Relaxed surfaces of K2RbSnBS5 (Cm)

Miller indices refer to the conventional cell with roughly a = 13.7 Å, b = 6.6 Å, c = 6.8 Å, beta = 109.7°. A slab's termination, or an adsorbate's site, needn't be the most stable one. Unless it was free, the lattice is the bulk crystal's, which may come from another functional.

A (110) slab (6 B, 12 K, 6 Rb, 30 S and 6 Sn atoms), relaxed in r2SCAN+rVV10 with the first 26 atoms held:
60
Lattice="7.5489 0 0 -3.2778 13.0269 0 0 0 33.5334" pbc="T T F"
K 0.578 2.6 13.828
K 2.714 9.114 13.828
S 6.031 0.238 15.156
S 0.618 6.751 15.156
S 3.363 1.978 15.307
S -2.051 8.492 15.307
Rb 4.602 5.104 15.413
Rb -0.811 11.618 15.413
B 4.665 1.071 16.099
B -0.749 7.584 16.099
S -0.501 3.46 16.89
S 1.635 9.974 16.89
Sn 0.784 5.375 17.216
Sn 2.92 11.888 17.216
S 4.666 0.685 17.915
S -0.748 7.199 17.915
K 1.734 1.87 18.255
S 2.866 5.284 18.261
K 3.869 8.383 18.255
S -2.547 11.798 18.261
K 5.218 3.554 19.706
K -0.196 10.067 19.706
S 3.122 1.191 21.034
S 5.258 7.705 21.034
S 0.453 2.932 21.185
S 2.589 9.446 21.185
K 5.39 8.065 8.543
S 3.311 5.685 9.056
S -1.977 12.064 9.157
S 0.818 7.674 9.251
S 6.333 1.018 9.358
Rb 0.076 4.005 9.437
Rb 2.048 10.815 9.567
B 2.077 6.688 10.028
B 0.065 0.083 10.106
S 2.338 2.589 11.235
Sn 3.647 4.499 11.244
S 4.442 9.061 11.237
Sn -1.722 10.956 11.336
S 2.162 6.408 11.851
S -3.128 12.865 11.964
S 5.772 4.492 12.221
K 4.694 0.954 12.259
K -0.724 7.513 12.393
S 0.368 10.834 12.383
Rb 1.68 6.082 21.209
Rb 3.856 12.481 21.333
B 1.757 2.019 21.973
B 3.851 8.486 21.977
S 4.309 4.368 22.648
S -1.213 10.861 22.665
Sn 5.483 6.35 23.075
Sn -0.003 12.791 23.088
S 1.749 1.627 23.797
S 3.798 7.995 23.776
K 6.338 2.504 23.862
K 1.093 9.459 24.079
S -0.049 6.336 24.228
S 2.016 12.645 24.213
K 2.314 4.591 24.863

A (20-1) slab (3 B, 6 K, 3 Rb, 15 S and 3 Sn atoms), relaxed in r2SCAN+rVV10 with the first 13 atoms held:
30
Lattice="6.6273 0 0 3.3137 7.7942 0 0 0 32.038" pbc="T T F"
K 3.314 2.788 12.898
Rb 6.627 5.92 13.545
S 3.314 5.867 13.96
S 1.555 1.522 15.552
S 5.072 1.522 15.552
Sn 3.314 7.389 15.727
B 6.627 2.506 15.8
S 6.627 4.169 16.417
K 3.314 3.8 16.905
S 3.314 6.681 17.946
K 6.627 6.622 18.493
Rb 6.627 1.96 19.14
S 3.314 1.907 19.555
Rb 3.314 2.377 8.248
S 6.627 2.009 8.465
S 5.071 5.457 10.028
S 8.184 5.457 10.028
Sn 6.627 3.541 10.205
B 6.627 6.429 10.269
S 3.314 0.319 10.855
K 3.314 7.793 11.129
S 6.627 2.817 12.432
S 4.874 5.315 21.226
S 8.381 5.315 21.226
Sn 3.314 3.398 21.352
B 3.314 6.304 21.494
S 6.627 0.197 22.012
K 6.627 7.701 22.297
K 6.627 3.011 23.428
S 3.314 2.681 23.581

A (001) slab (6 B, 12 K, 6 Rb, 30 S and 6 Sn atoms), relaxed in r2SCAN+rVV10 with the first 30 atoms held:
60
Lattice="7.5489 0 0 1.7306 11.9094 0 0 0 35.1881" pbc="T T F"
S 6.503 3.177 14.021
S 3.593 9.131 14.021
K 0.784 0.383 14.379
K 5.424 6.338 14.379
S 2.639 4.977 15.23
S 7.279 10.932 15.23
K 4.268 2.085 15.81
K 1.359 8.04 15.81
B 1.337 4.341 16.253
B 5.977 10.296 16.253
S 1.336 2.609 16.924
S 7.519 5.405 16.924
S 5.976 8.564 16.924
S 4.61 11.359 16.924
Sn 7.353 3.592 18.613
Rb 3.535 5.415 18.591
Sn 4.444 9.547 18.613
Rb 8.175 11.37 18.591
S 5.271 2.575 18.869
S 2.362 8.53 18.869
S 1.089 4.22 20.45
S 5.729 10.175 20.45
K 2.919 1.426 20.809
K 7.559 7.381 20.809
S 0.135 0.066 21.659
S 4.775 6.021 21.659
K 6.403 3.128 22.239
K 3.494 9.083 22.239
B 3.472 5.384 22.682
B 8.112 11.339 22.682
S 7.643 1.673 8.145
K 8.32 10.66 8.329
S 5.675 9.092 8.656
K 2.802 0.73 9.415
K 6.865 6.293 9.372
B 6.762 1.856 9.661
B 4.372 8.658 9.783
S 5.74 3.36 10.052
S 3.091 9.907 10.233
S 4.176 7.053 10.699
S 6.707 0.564 11.013
S 7.951 7.407 12.094
Sn 2.539 8.349 12.117
Sn 5.331 2.25 12.251
Rb 1.486 4.267 12.324
Rb 6.133 10.19 12.3
S 3.137 1.455 12.41
S 2.069 6.44 23.242
S 8.06 9.576 23.23
S 3.526 3.71 23.446
S 5.101 0.496 23.473
S 7.375 3.599 25.111
Sn 1.855 4.7 25.061
S 4.442 9.564 25.117
Sn 6.586 10.472 25.059
Rb 0.822 0.506 25.234
Rb 5.503 6.275 25.17
S 2.885 5.488 26.968
S 7.813 10.745 26.988
K 2.363 8.499 27.188

A (310) slab (3 B, 6 K, 3 Rb, 15 S and 3 Sn atoms), relaxed in r2SCAN+rVV10 with the first 14 atoms held:
30
Lattice="6.8546 0 0 -2.3518 11.8024 0 0 0 28.4312" pbc="T T F"
Rb -1.781 9.772 11.716
K 1.852 2.34 12.398
S 4.75 0.59 12.925
B 2.032 10.572 12.966
K 2.186 6.868 13.325
S 5.443 6.875 13.336
S -0.981 11.496 14.41
S 2.398 9.772 14.602
Sn 6.006 0.074 15.003
S 1.575 4.066 15.095
Rb 5.073 4.19 15.288
K -0.5 8.561 15.97
B 2.032 4.99 16.538
S 2.398 6.811 16.497
S 3.356 5.365 7.427
Rb 0.26 4.246 7.896
B 4.273 5.534 8.919
K 1.934 7.698 9.209
S 5.221 7.117 9.314
S 4.499 4.201 10.184
S 1.298 5.093 10.878
Sn -0.877 5.824 11.337
S 1.541 9.649 11.512
S 5.476 1.264 16.898
K 2.115 1.447 16.912
S -0.965 6.186 17.857
S 2.449 4.208 18.156
Sn 3.678 6.324 18.598
K 0.12 6.799 20.617
S 3.254 7.331 20.63

A (001) slab (3 B, 6 K, 3 Rb, 15 S and 3 Sn atoms), relaxed in r2SCAN+rVV10 with the first 15 atoms held:
30
Lattice="6.6273 0 0 3.3137 6.7827 0 0 0 34.3373" pbc="T T F"
S 3.314 0.454 13.17
K 6.627 0.872 13.529
S 3.314 4.556 14.379
K 6.627 4.75 14.959
B 3.314 3.107 15.402
S 1.758 2.346 16.073
S 4.869 2.346 16.073
Rb 3.314 5.554 17.74
Sn 3.314 1.401 17.762
S 6.627 5.866 18.019
S 3.314 2.831 19.6
K 6.627 3.249 19.958
S 6.627 0.15 20.809
K 3.314 0.344 21.388
B 3.314 5.484 21.831
S 3.314 2.029 7.994
K 6.627 2.321 8.542
B 3.314 0.591 9.001
S 5.063 6.584 9.651
S 8.191 6.584 9.651
Rb 3.314 3.207 11.176
Sn 6.627 5.763 11.352
S 6.627 3.449 11.726
S 4.873 4.752 22.563
S 8.382 4.752 22.563
Rb 6.627 1.07 24.042
Sn 3.314 3.801 24.243
S 3.314 1.47 24.398
K 6.627 5.559 25.765
S 3.314 5.169 26.14

A (021) slab (4 B, 8 K, 4 Rb, 20 S and 4 Sn atoms), relaxed in r2SCAN+rVV10 with the first 15 atoms held:
40
Lattice="8.4693 0 0 -1.4122 11.5853 0 0 0 28.5539" pbc="T T F"
B 2.158 8.556 11.97
Rb 2.66 5.385 13.042
Sn 4.837 8.921 13.052
S 6.238 10.782 13.169
S 2.455 9.266 13.661
S 7.316 3.521 13.841
S 5.488 6.85 13.894
K 2.014 0.535 14.058
S 4.272 2.788 14.447
K -0.33 8.147 14.713
B 5.802 3.553 14.916
Rb 6.304 0.382 15.987
Sn 0.012 3.919 15.997
S 1.413 5.779 16.115
S 6.099 4.263 16.606
S 1.557 1.516 8.045
S 6.937 0.965 8.639
K 3.018 10.89 8.627
B -0.013 1.782 9.002
Sn 2.621 2.386 10.107
Rb -0.929 10.381 10.155
S 4.109 4.14 10.322
S 0.214 2.87 10.507
S 3.68 8.473 10.902
S 3.171 0.368 11.214
K 6.789 5.525 11.202
S 0.601 7.831 11.542
K 5.942 1.637 11.678
K 4.163 7.249 16.677
S 0.695 1.859 16.82
S 0.999 10.101 16.819
S 6.455 9.296 17.417
K 3.405 2.975 17.518
B -0.468 9.989 17.939
Rb 0.153 6.992 18.862
Sn 2.248 10.355 18.94
S 4.923 0.703 19.13
S 3.126 8.279 19.593
S -0.094 10.399 19.711
K 5.451 10.216 20.288

A (111) slab (3 B, 6 K, 3 Rb, 15 S and 3 Sn atoms), relaxed in r2SCAN+rVV10 with the first 13 atoms held:
30
Lattice="7.5489 0 0 -0.7736 9.5031 0 0 0 28.3139" pbc="T T F"
S 1.227 1.889 11.979
S 4.912 4.033 12.307
S 0.731 6.314 12.255
S 3.896 0.428 12.937
B 2.529 1.666 13.162
Rb -0.443 8.796 14.157
K 7.147 3.627 14.362
K 3.082 5.848 14.46
S 2.53 2.487 14.828
Sn 4.062 0.62 15.407
S 5.867 6.274 16.007
S 6.144 1.196 16.284
S 2.003 8.418 16.335
S 4.123 8.874 8.579
S 5.811 6.165 9.001
B 4.895 7.682 9.607
Rb 2.576 4.586 10.167
K 1.571 8.734 10.432
K 5.936 1.451 10.766
Sn 6.175 5.771 11.413
S 4.845 7.803 11.476
S 1.061 4.915 16.844
B -0.386 5.98 17.204
K 4.292 7.795 18.28
K 0.913 0.249 18.443
Rb 5.227 3.624 18.629
S -0.485 6.545 18.964
Sn 1.347 4.831 19.372
S 0.488 2.79 20.042
S 3.289 5.713 20.204

A (11-1) slab (6 B, 12 K, 6 Rb, 30 S and 6 Sn atoms), relaxed in r2SCAN+rVV10 with the first 26 atoms held:
60
Lattice="8.4693 0 0 -4.0052 14.4227 0 0 0 30.096" pbc="T T F"
Rb 1.804 6.574 12.285
Rb 4.036 13.785 12.285
S -1.024 4.888 12.464
S 1.208 12.1 12.464
K 4.794 3.37 12.682
K -1.444 10.581 12.682
S 3.385 0.737 13.775
S 5.617 7.948 13.775
S 6.429 1.159 14.629
S 0.192 8.37 14.629
B 4.899 0.269 14.744
B -1.338 7.48 14.744
S 3.052 4.959 14.929
S -3.186 12.17 14.929
K 0.218 3.375 15.193
K 2.45 10.586 15.193
Sn 4.452 6.705 15.581
Sn -1.785 13.916 15.581
S -1.635 6.142 15.997
S 0.597 13.353 15.997
Rb 4.397 2.726 17.017
Rb -1.84 9.937 17.017
S 1.569 1.041 17.196
S 3.801 8.252 17.196
K 1.149 6.733 17.414
K 3.381 13.945 17.414
K 0.087 0.301 8.351
S 2.957 12.002 9.044
S 0.814 4.627 9.071
S -2.449 12.428 9.892
B 2.301 4.079 10.047
B 4.494 11.52 9.958
S 3.84 4.918 10.084
S 6.591 1.621 10.292
S 0.353 8.863 10.35
K 6.151 7.09 10.421
K -0.008 14.296 10.608
Sn -0.41 3.372 10.782
Sn 1.82 10.587 10.763
S 1.932 2.571 11.132
S 4.248 10.072 11.101
S -0.144 4.054 18.619
S 1.882 11.287 18.559
S 4.949 11.715 19.256
K -0.867 13.557 19.314
S 2.858 4.512 19.526
B 3.426 10.856 19.503
B 1.323 3.644 19.671
S -0.49 8.305 19.75
K 5.048 7.105 19.837
S 5.751 1.108 19.919
Sn 7.06 2.981 20.43
Sn 0.721 10.171 20.467
S 3.135 9.676 20.924
S 0.933 2.443 21.055
Rb 0.7 6.114 21.709
Rb 3.121 13.051 21.74
K 3.846 2.691 21.862
S 6.236 4.599 21.902
S 0.004 11.854 21.9

A (42-1) slab (5 B, 10 K, 5 Rb, 25 S and 5 Sn atoms), relaxed in r2SCAN+rVV10 with the first 20 atoms held:
50
Lattice="8.4693 0 0 3.7737 14.485 0 0 0 28.7259" pbc="T T F"
Rb 5.253 1.163 12.414
S 2.954 8.071 12.662
B 3.7 13.058 12.814
S 7.03 10.501 13.082
K 0.963 2.821 13.412
S 5.214 13.914 13.465
S 7.641 6.79 13.609
S 10.639 12.994 13.708
K 4.856 5.283 13.907
Sn 10.023 7.085 14.243
Rb 4.202 10.342 14.77
S 6.598 2.765 15.017
B 7.344 7.751 15.17
S 2.205 5.195 15.438
S 8.858 8.608 15.821
K 8.381 12 15.768
S 2.816 1.484 15.965
S 5.814 7.688 16.064
K 3.805 14.462 16.262
Sn 5.198 1.779 16.599
S 8.867 4.171 7.962
S 4.99 2.875 9.012
K 2.186 1.459 9.275
Sn 7.377 3.374 9.524
Rb 2.147 6.151 9.752
S 7.796 13.309 10.295
B 4.68 3.914 10.487
S 8.067 1.656 10.938
S 6.06 5.082 10.898
S 4.001 12.095 11.252
S 3.225 3.749 11.509
K 5.807 8.24 11.471
K 9.69 10.929 11.575
Sn 6.366 12.407 11.858
Rb 7.843 4.996 17.057
S 5.749 11.737 17.387
B 2.493 2.387 17.562
S 9.548 14.277 17.654
K 3.667 6.509 17.967
S 4.022 3.169 18.307
S 0.928 2.343 18.402
S 10.512 10.821 18.374
K 7.785 9.644 19.031
Sn 4.418 10.619 18.975
Rb 6.653 14.123 19.392
S 5.009 8.572 19.886
B 10.43 11.825 19.96
K 7.036 0.557 20.304
S 3.635 12.229 20.677
S 8.932 12.313 20.73

A (132) slab (7 B, 14 K, 7 Rb, 35 S and 7 Sn atoms), relaxed in r2SCAN+rVV10 with the first 28 atoms held:
70
Lattice="11.671 0 0 -3.3575 14.1128 0 0 0 29.7499" pbc="T T F"
K 1.312 7.915 12.308
S 10.972 2.416 12.573
K 9.152 9.426 12.656
S 7.16 3.76 13.027
S 3.275 5.537 13.214
S 3.635 2.368 13.27
Rb 1.666 12.392 13.325
Sn 4.913 9.862 13.875
B 3.849 4.059 14.008
S 5.543 12.261 13.986
K -3.071 13.806 14.063
S 6.59 8.307 14.328
K 8.127 1.204 14.41
S 2.778 9.651 14.781
S -0.747 8.259 15.025
S -1.107 11.428 14.969
Rb 0.641 4.17 15.08
Sn 3.888 1.64 15.63
S 4.518 4.039 15.741
K 7.576 5.584 15.817
B -0.533 9.95 15.763
S 5.565 0.085 16.082
K 3.745 7.095 16.165
S 1.753 1.429 16.536
S 9.539 3.206 16.723
S 9.899 0.037 16.779
Rb 7.93 10.061 16.835
Sn -0.494 7.531 17.385
S -1.259 13.336 8.351
S 3.184 2.184 8.838
K 6.784 10.222 9.25
B 2.776 0.575 9.429
S 8.858 4.614 9.702
S 8.489 7.793 9.748
Rb 10.84 0.639 9.785
B 9.156 6.314 10.411
Sn -1.279 12.022 10.44
K 5.708 1.811 10.749
S 0.174 10.298 10.926
K 1.739 3.648 11.083
S 2.959 0.067 11.224
S 8.179 11.98 11.267
S 4.587 13.799 11.383
S 4.562 10.591 11.528
Rb 6.066 6.446 11.608
Sn 9.271 3.937 12.031
S 10.087 6.279 12.048
B 4.935 12.286 12.22
K 3.432 11.34 17.353
B 10.033 1.72 17.546
S 0.198 9.924 17.482
K -0.65 12.882 17.746
S 1.219 6.027 17.857
S 9.032 7.305 18.229
S 5.161 8.899 18.517
S 5.566 5.74 18.559
Rb 6.986 1.526 18.816
K 1.732 3.205 19.103
Sn 6.825 13.364 19.135
S 10.521 1.707 19.337
B 5.57 7.385 19.378
S 8.646 11.987 19.532
K 9.34 4.692 19.707
S 4.734 12.727 19.941
Rb 2.521 7.526 20.474
Sn 5.388 4.844 20.935
K 6.476 10.304 21.016
S 5.796 7.315 21.215
S 7.127 3.424 21.433
S 3.162 4.477 21.467

A (010) slab (4 B, 8 K, 4 Rb, 20 S and 4 Sn atoms), relaxed in r2SCAN+rVV10:
40
Lattice="6.8546 0 0 2.1509 12.7239 0 0 0 28.9519" pbc="T T F"
S 7.178 2.347 8.095
K 4.643 6.315 9.318
S 7.844 6.358 9.325
Sn 1.497 4.061 9.422
Rb 2.976 0.335 9.468
S 3.746 3.463 9.526
B 6.787 1.604 9.727
S 8.439 12.623 9.918
K 1.759 9.453 10.11
S 4.957 9.132 11.034
S 7.158 2.719 11.184
S 3.938 6.432 12.446
B 4.392 8.136 12.531
K 4.169 3.18 12.629
Rb 7.436 6.533 12.706
Sn 5.95 10.579 12.843
S 3.215 0.1 12.894
K 6.848 0.096 13.049
S 8.136 9.831 13.148
S 4.506 9.054 14.125
S 6.858 2.692 14.827
S 3.633 3.469 15.804
K 4.496 6.458 15.903
Sn 1.447 4.217 16.109
S 7.718 6.462 16.058
Rb 2.933 0.171 16.246
K 1.817 9.542 16.323
B 6.744 1.774 16.421
S 6.29 0.07 16.506
S 4.807 9.081 17.768
S 7.309 2.77 17.918
K 4.111 3.091 18.842
S 3.936 6.261 19.034
B 4.435 7.966 19.224
S 8.249 9.825 19.426
Rb 7.479 6.696 19.484
Sn 6 10.422 19.53
K 2.291 12.677 19.634
S 5.492 12.72 19.627
S 4.826 8.709 20.857

A (010) slab (6 B, 12 K, 6 Rb, 30 S and 6 Sn atoms), relaxed in r2SCAN+rVV10:
60
Lattice="6.8546 0 0 2.1509 12.7239 0 0 0 35.5792" pbc="T T F"
S 7.233 2.299 8.036
S 7.834 6.306 9.342
Rb 2.99 0.298 9.425
Sn 1.474 4.004 9.444
K 4.628 6.253 9.393
B 6.769 1.539 9.644
S 3.716 3.416 9.677
S 8.448 12.546 9.806
K 1.739 9.406 10.101
S 7.042 2.651 11.119
S 4.931 9.076 11.078
S 3.941 6.395 12.54
B 4.379 8.104 12.593
Rb 7.436 6.492 12.72
S 3.214 0.077 12.842
K 4.186 3.166 12.781
Sn 5.937 10.553 12.852
K 6.842 0.059 12.966
S 8.122 9.798 13.15
S 4.491 9.056 14.169
S 7.051 2.696 14.71
S 3.749 3.519 16.029
K 4.553 6.479 15.971
S 7.805 6.472 16.047
Sn 1.528 4.217 16.134
Rb 2.934 0.316 16.189
B 6.767 1.802 16.307
K 1.845 9.589 16.321
S 6.283 0.098 16.369
S 7.238 2.788 17.821
S 4.886 9.149 17.758
S 3.931 6.46 19.21
K 4.197 3.227 19.259
B 4.415 8.164 19.273
Rb 7.436 6.678 19.39
Sn 6.03 10.579 19.445
S 3.302 0.11 19.532
K 0.05 0.117 19.608
S 8.252 9.881 19.55
S 4.7 9.058 20.869
S 6.843 2.694 21.41
S 3.619 3.436 22.429
K 4.491 6.42 22.613
Sn 1.434 4.191 22.727
S 7.717 6.439 22.737
K 1.834 9.528 22.798
Rb 2.933 0.13 22.859
S 6.293 0.033 23.039
B 6.731 1.742 22.987
S 7.283 2.714 24.501
S 4.69 9.013 24.461
K 4.091 3.044 25.478
S 3.946 6.184 25.774
B 4.418 7.901 25.935
S 8.219 9.778 25.902
Sn 5.977 10.366 26.135
Rb 7.493 6.66 26.155
K 2.276 12.615 26.187
S 5.482 12.668 26.237
S 4.882 8.661 27.543

A (311) slab (4 B, 8 K, 4 Rb, 20 S and 4 Sn atoms), relaxed in r2SCAN+rVV10 with the first 16 atoms held:
40
Lattice="9.5345 0 0 -4.3155 10.8439 0 0 0 27.2876" pbc="T T F"
Sn 4.318 2.775 12.144
B 3.764 9.255 12.319
K 1.572 6.244 12.408
Rb 5.951 6.672 12.358
S 5.914 1.112 12.479
S 5.108 10.509 12.579
S -1.171 4.648 13.541
S 3.913 4.419 13.747
S 2.946 8.698 13.891
K -0.359 9.599 13.856
Sn 4.93 9.76 14.94
B -0.843 5.396 15.115
K 6.5 2.386 15.203
Rb 1.344 2.813 15.153
S -3.008 8.098 15.274
S 0.502 6.651 15.374
S 2.424 1.327 8.18
K 3.415 6 8.691
S 6.461 6.584 8.665
S 0.592 4.883 9.517
Rb 1.009 10.684 9.509
B 2.953 2.098 9.649
Sn -1.004 6.526 9.642
S 4.438 3.257 9.726
K -3.2 9.73 9.692
S 3.424 8.571 10.711
S -0.673 8.334 11.072
K -0.918 2.578 11.248
S 2.25 1.714 11.343
S 3.672 0.654 16.343
S 8.832 0.461 16.629
K 4.735 5.586 16.631
S -1.579 4.782 16.692
B 4.402 1.717 17.428
Sn 0.36 6.003 17.782
K -2.489 9.531 18.024
S 2.14 4.559 18.091
S 5.331 2.638 18.436
Rb 1.965 10.063 18.406
S -0.208 7.788 19.158
